Relaxed structures from a DFT study of Ru(chd)(CO)3 adsorbed on Al-terminated RuAl(100)

They can include metastable forms and reference structures, such as a clean host or a free molecule. Learned potentials proposed many of the starting structures, and made any amorphous part.

A slab (Al72C9H8O3Ru55), relaxed in rev-vdW-DF2 with the first 72 atoms held:
147
Lattice="12.6974 0 0 0 12.6974 0 0 0 27.5" pbc="T T F"
Al 0 0 6
Al 4.233 0 6
Al 8.465 0 6
Al 2.116 2.116 6
Al 6.349 2.116 6
Al 10.581 2.116 6
Al 0 4.233 6
Al 4.233 4.233 6
Al 8.465 4.233 6
Al 2.116 6.349 6
Al 6.349 6.349 6
Al 10.581 6.349 6
Al 0 8.465 6
Al 4.233 8.465 6
Al 8.465 8.465 6
Al 2.116 10.581 6
Al 6.349 10.581 6
Al 10.581 10.581 6
Ru 2.116 0 7.496
Ru 6.349 0 7.496
Ru 10.581 0 7.496
Ru 0 2.116 7.496
Ru 4.233 2.116 7.496
Ru 8.465 2.116 7.496
Ru 2.116 4.233 7.496
Ru 6.349 4.233 7.496
Ru 10.581 4.233 7.496
Ru 0 6.349 7.496
Ru 4.233 6.349 7.496
Ru 8.465 6.349 7.496
Ru 2.116 8.465 7.496
Ru 6.349 8.465 7.496
Ru 10.581 8.465 7.496
Ru 0 10.581 7.496
Ru 4.233 10.581 7.496
Ru 8.465 10.581 7.496
Al 0 0 8.993
Al 4.233 0 8.993
Al 8.465 0 8.993
Al 2.116 2.116 8.993
Al 6.349 2.116 8.993
Al 10.581 2.116 8.993
Al 0 4.233 8.993
Al 4.233 4.233 8.993
Al 8.465 4.233 8.993
Al 2.116 6.349 8.993
Al 6.349 6.349 8.993
Al 10.581 6.349 8.993
Al 0 8.465 8.993
Al 4.233 8.465 8.993
Al 8.465 8.465 8.993
Al 2.116 10.581 8.993
Al 6.349 10.581 8.993
Al 10.581 10.581 8.993
Ru 2.116 0 10.489
Ru 6.349 0 10.489
Ru 10.581 0 10.489
Ru 0 2.116 10.489
Ru 4.233 2.116 10.489
Ru 8.465 2.116 10.489
Ru 2.116 4.233 10.489
Ru 6.349 4.233 10.489
Ru 10.581 4.233 10.489
Ru 0 6.349 10.489
Ru 4.233 6.349 10.489
Ru 8.465 6.349 10.489
Ru 2.116 8.465 10.489
Ru 6.349 8.465 10.489
Ru 10.581 8.465 10.489
Ru 0 10.581 10.489
Ru 4.233 10.581 10.489
Ru 8.465 10.581 10.489
Al 0 0.001 11.954
Al 2.116 2.12 11.957
Al 6.351 2.126 11.959
Al 10.58 2.113 11.953
Al 0.005 4.236 11.957
Al 4.231 4.233 11.957
Al 8.462 4.226 11.954
Al 6.345 6.338 11.963
Al 2.116 6.352 11.973
Al 10.596 6.356 11.959
Al 4.216 8.464 11.961
Al 8.475 8.473 11.964
Al 12.694 8.46 11.97
Al 2.116 10.578 11.96
Al 6.353 10.591 11.951
Al 10.576 10.576 11.961
Al 4.229 12.692 11.956
Al 8.465 12.689 11.961
Ru 6.342 8.458 13.45
Ru 2.114 0 13.54
Ru 6.348 0.006 13.519
Ru 0 2.114 13.531
Ru 4.233 2.117 13.524
Ru 8.466 2.117 13.54
Ru 2.116 4.245 13.542
Ru 10.584 4.228 13.515
Ru 6.353 4.255 13.544
Ru 4.242 6.36 13.515
Ru 8.463 6.361 13.484
Ru 4.229 10.563 13.535
Ru 12.693 10.584 13.521
Ru 10.58 12.695 13.528
Ru 0.014 6.347 13.553
Ru 2.133 8.457 13.553
Ru 10.558 8.464 13.562
Ru 8.463 10.553 13.562
Al 6.341 10.562 14.746
Al 2.121 2.129 14.776
Al 6.346 2.125 14.773
Al 10.581 2.116 14.777
Al -0.001 4.233 14.779
Al 4.238 4.253 14.76
Al 8.468 4.268 14.765
Al 10.564 6.343 14.766
Al 0 8.466 14.77
Al 2.112 10.567 14.778
Al 10.577 10.58 14.789
Al 4.239 12.69 14.767
Al 8.458 12.681 14.774
Al 12.693 12.695 14.78
Al 2.138 6.351 14.879
Al 6.354 6.379 14.907
Al 4.288 8.435 14.879
Al 8.416 8.42 14.928
C 6.622 7.496 16.614
O 7.721 8.169 16.701
O 2.429 6.543 16.883
H 6.577 10.53 17.06
C 3.476 7.056 17.217
H 4.051 10.341 17.328
Ru 5.042 7.658 18.013
C 4.764 9.894 18.03
C 6.119 10.558 18.078
H 6.02 11.635 18.314
C 5.456 5.87 18.528
H 8.031 9.65 18.581
O 5.734 4.796 18.862
C 7.06 9.843 19.055
C 4.195 9.305 19.215
H 3.126 9.334 19.431
C 6.451 8.536 19.526
H 7.253 10.486 19.934
H 7.139 7.851 20.029
C 5.094 8.553 20.012
H 4.751 7.979 20.874

A slab (Al72C9H8O3Ru55), relaxed in rev-vdW-DF2 with the first 72 atoms held:
147
Lattice="12.6974 0 0 0 12.6974 0 0 0 27.5" pbc="T T F"
Al 0 0 6
Al 4.233 0 6
Al 8.465 0 6
Al 2.116 2.116 6
Al 6.349 2.116 6
Al 10.581 2.116 6
Al 0 4.233 6
Al 4.233 4.233 6
Al 8.465 4.233 6
Al 2.116 6.349 6
Al 6.349 6.349 6
Al 10.581 6.349 6
Al 0 8.465 6
Al 4.233 8.465 6
Al 8.465 8.465 6
Al 2.116 10.581 6
Al 6.349 10.581 6
Al 10.581 10.581 6
Ru 2.116 0 7.496
Ru 6.349 0 7.496
Ru 10.581 0 7.496
Ru 0 2.116 7.496
Ru 4.233 2.116 7.496
Ru 8.465 2.116 7.496
Ru 2.116 4.233 7.496
Ru 6.349 4.233 7.496
Ru 10.581 4.233 7.496
Ru 0 6.349 7.496
Ru 4.233 6.349 7.496
Ru 8.465 6.349 7.496
Ru 2.116 8.465 7.496
Ru 6.349 8.465 7.496
Ru 10.581 8.465 7.496
Ru 0 10.581 7.496
Ru 4.233 10.581 7.496
Ru 8.465 10.581 7.496
Al 0 0 8.993
Al 4.233 0 8.993
Al 8.465 0 8.993
Al 2.116 2.116 8.993
Al 6.349 2.116 8.993
Al 10.581 2.116 8.993
Al 0 4.233 8.993
Al 4.233 4.233 8.993
Al 8.465 4.233 8.993
Al 2.116 6.349 8.993
Al 6.349 6.349 8.993
Al 10.581 6.349 8.993
Al 0 8.465 8.993
Al 4.233 8.465 8.993
Al 8.465 8.465 8.993
Al 2.116 10.581 8.993
Al 6.349 10.581 8.993
Al 10.581 10.581 8.993
Ru 2.116 0 10.489
Ru 6.349 0 10.489
Ru 10.581 0 10.489
Ru 0 2.116 10.489
Ru 4.233 2.116 10.489
Ru 8.465 2.116 10.489
Ru 2.116 4.233 10.489
Ru 6.349 4.233 10.489
Ru 10.581 4.233 10.489
Ru 0 6.349 10.489
Ru 4.233 6.349 10.489
Ru 8.465 6.349 10.489
Ru 2.116 8.465 10.489
Ru 6.349 8.465 10.489
Ru 10.581 8.465 10.489
Ru 0 10.581 10.489
Ru 4.233 10.581 10.489
Ru 8.465 10.581 10.489
Al 0.008 0.011 11.964
Al 4.222 0.002 11.962
Al 2.114 2.116 11.973
Al 6.344 2.117 11.956
Al 10.59 2.129 11.956
Al 0.003 4.22 11.965
Al 4.228 4.23 11.958
Al 8.465 4.234 11.953
Al 2.116 6.343 11.958
Al 6.35 6.35 11.954
Al 10.582 6.359 11.962
Al 4.234 8.464 11.953
Al 8.47 8.47 11.963
Al 12.693 8.454 11.953
Al 2.128 10.587 11.954
Al 6.359 10.581 11.961
Al 10.569 10.567 11.962
Al 8.452 12.693 11.951
Ru 2.086 0.012 13.549
Ru 6.347 0.002 13.523
Ru 4.218 2.116 13.54
Ru 8.464 2.121 13.531
Ru 2.116 4.216 13.549
Ru 6.349 4.234 13.529
Ru 10.578 4.236 13.529
Ru 0.002 6.346 13.526
Ru 4.234 6.349 13.528
Ru 8.466 6.351 13.53
Ru 2.121 8.466 13.532
Ru 6.351 8.465 13.53
Ru 4.236 10.576 13.526
Ru 12.689 10.583 13.459
Ru 10.576 12.689 13.452
Ru 0.013 2.085 13.567
Ru 10.585 8.49 13.567
Ru 8.488 10.584 13.562
Al 8.487 0.006 14.762
Al 6.335 2.113 14.772
Al 10.595 2.087 14.763
Al 4.233 4.232 14.778
Al 8.467 4.236 14.778
Al 12.692 4.217 14.772
Al 2.115 6.339 14.775
Al 6.35 6.349 14.778
Al 10.588 6.36 14.778
Al 0.008 8.487 14.763
Al 4.234 8.466 14.779
Al 8.466 8.466 14.787
Al 2.089 10.603 14.763
Al 6.359 10.587 14.775
Al 4.216 12.691 14.761
Al 2.121 2.11 14.916
Al 10.614 10.62 14.93
Al 12.65 12.653 14.921
C 11.992 11.905 16.706
O 11.055 11.028 16.754
O 2.114 2.003 16.928
H 0.454 9.294 17.355
C 1.44 1.149 17.465
H 2.511 10.712 17.745
Ru 0.344 12.627 18.318
C 0.749 9.529 18.397
C 1.627 10.765 18.393
C 11.724 1.26 18.66
H 1.333 8.655 18.745
H 11.286 9.498 18.697
O 10.884 2.039 18.846
C 12.195 9.742 19.264
C 1.787 11.537 19.599
C 12.114 11.176 19.752
H 2.733 12.006 19.877
H 12.216 9.064 20.138
H 11.159 11.46 20.205
C 0.597 11.77 20.333
H 0.585 12.418 21.21

A slab (Al72C9H8O3Ru55), relaxed in rev-vdW-DF2 with the first 72 atoms held:
147
Lattice="12.6974 0 0 0 12.6974 0 0 0 27.5" pbc="T T F"
Al 0 0 6
Al 4.233 0 6
Al 8.465 0 6
Al 2.116 2.116 6
Al 6.349 2.116 6
Al 10.581 2.116 6
Al 0 4.233 6
Al 4.233 4.233 6
Al 8.465 4.233 6
Al 2.116 6.349 6
Al 6.349 6.349 6
Al 10.581 6.349 6
Al 0 8.465 6
Al 4.233 8.465 6
Al 8.465 8.465 6
Al 2.116 10.581 6
Al 6.349 10.581 6
Al 10.581 10.581 6
Ru 2.116 0 7.496
Ru 6.349 0 7.496
Ru 10.581 0 7.496
Ru 0 2.116 7.496
Ru 4.233 2.116 7.496
Ru 8.465 2.116 7.496
Ru 2.116 4.233 7.496
Ru 6.349 4.233 7.496
Ru 10.581 4.233 7.496
Ru 0 6.349 7.496
Ru 4.233 6.349 7.496
Ru 8.465 6.349 7.496
Ru 2.116 8.465 7.496
Ru 6.349 8.465 7.496
Ru 10.581 8.465 7.496
Ru 0 10.581 7.496
Ru 4.233 10.581 7.496
Ru 8.465 10.581 7.496
Al 0 0 8.993
Al 4.233 0 8.993
Al 8.465 0 8.993
Al 2.116 2.116 8.993
Al 6.349 2.116 8.993
Al 10.581 2.116 8.993
Al 0 4.233 8.993
Al 4.233 4.233 8.993
Al 8.465 4.233 8.993
Al 2.116 6.349 8.993
Al 6.349 6.349 8.993
Al 10.581 6.349 8.993
Al 0 8.465 8.993
Al 4.233 8.465 8.993
Al 8.465 8.465 8.993
Al 2.116 10.581 8.993
Al 6.349 10.581 8.993
Al 10.581 10.581 8.993
Ru 2.116 0 10.489
Ru 6.349 0 10.489
Ru 10.581 0 10.489
Ru 0 2.116 10.489
Ru 4.233 2.116 10.489
Ru 8.465 2.116 10.489
Ru 2.116 4.233 10.489
Ru 6.349 4.233 10.489
Ru 10.581 4.233 10.489
Ru 0 6.349 10.489
Ru 4.233 6.349 10.489
Ru 8.465 6.349 10.489
Ru 2.116 8.465 10.489
Ru 6.349 8.465 10.489
Ru 10.581 8.465 10.489
Ru 0 10.581 10.489
Ru 4.233 10.581 10.489
Ru 8.465 10.581 10.489
Al 4.224 0 11.956
Al 8.48 0 11.962
Al 12.692 0.005 11.978
Al 2.107 2.116 11.971
Al 6.351 2.116 11.953
Al 10.588 2.11 11.978
Al 0.001 4.217 11.963
Al 4.231 4.233 11.951
Al 8.466 4.231 11.951
Al 2.117 6.348 11.954
Al 10.581 6.347 11.953
Al 6.347 6.35 11.95
Al 0.001 8.473 11.956
Al 4.232 8.465 11.953
Al 8.464 8.467 11.951
Al 2.113 10.584 11.961
Al 6.349 10.58 11.954
Al 10.581 10.59 11.97
Ru 2.089 0.011 13.531
Ru 6.349 -0.001 13.515
Ru 4.228 2.118 13.527
Ru 8.474 2.12 13.53
Ru 2.121 4.223 13.53
Ru 6.348 4.235 13.518
Ru 10.578 4.224 13.53
Ru 0.001 6.349 13.516
Ru 8.462 6.35 13.518
Ru 4.233 6.351 13.527
Ru 2.12 8.468 13.532
Ru 6.346 8.464 13.527
Ru 10.58 8.468 13.526
Ru 4.229 10.577 13.532
Ru 8.474 10.577 13.529
Ru 12.687 10.607 13.529
Ru 10.613 0.006 13.567
Ru 12.692 2.084 13.569
Al 4.215 0.001 14.75
Al 8.483 0 14.752
Al 6.351 2.115 14.764
Al 0 4.215 14.753
Al 4.234 4.231 14.769
Al 8.463 4.235 14.767
Al 2.112 6.339 14.769
Al 6.35 6.348 14.773
Al 10.583 6.347 14.765
Al 4.233 8.464 14.78
Al 8.467 8.463 14.769
Al 12.696 8.483 14.753
Al 2.092 10.605 14.778
Al 6.358 10.585 14.769
Al 2.127 2.119 14.865
Al 10.575 2.124 14.898
Al 10.578 10.57 14.859
Al 0.008 12.688 15.035
O 2.099 1.951 16.838
O 10.748 10.6 16.826
O 10.525 2.185 16.943
C 1.289 1.189 17.327
C 11.499 11.425 17.306
C 11.253 1.456 17.576
Ru 12.536 0.155 17.864
H 1.703 9.523 19.174
H 2.13 11.956 19.237
C 0.898 10.175 19.524
C 1.117 11.618 19.459
H 10.659 10.67 19.554
C 12.463 9.65 20.033
H 12.335 8.566 20.088
C 0.206 12.503 20.073
H 0.584 0.777 20.401
C 11.322 10.536 20.433
C 11.793 11.915 20.916
H 10.941 12.605 20.989
H 10.702 10.057 21.207
H 12.201 11.809 21.943
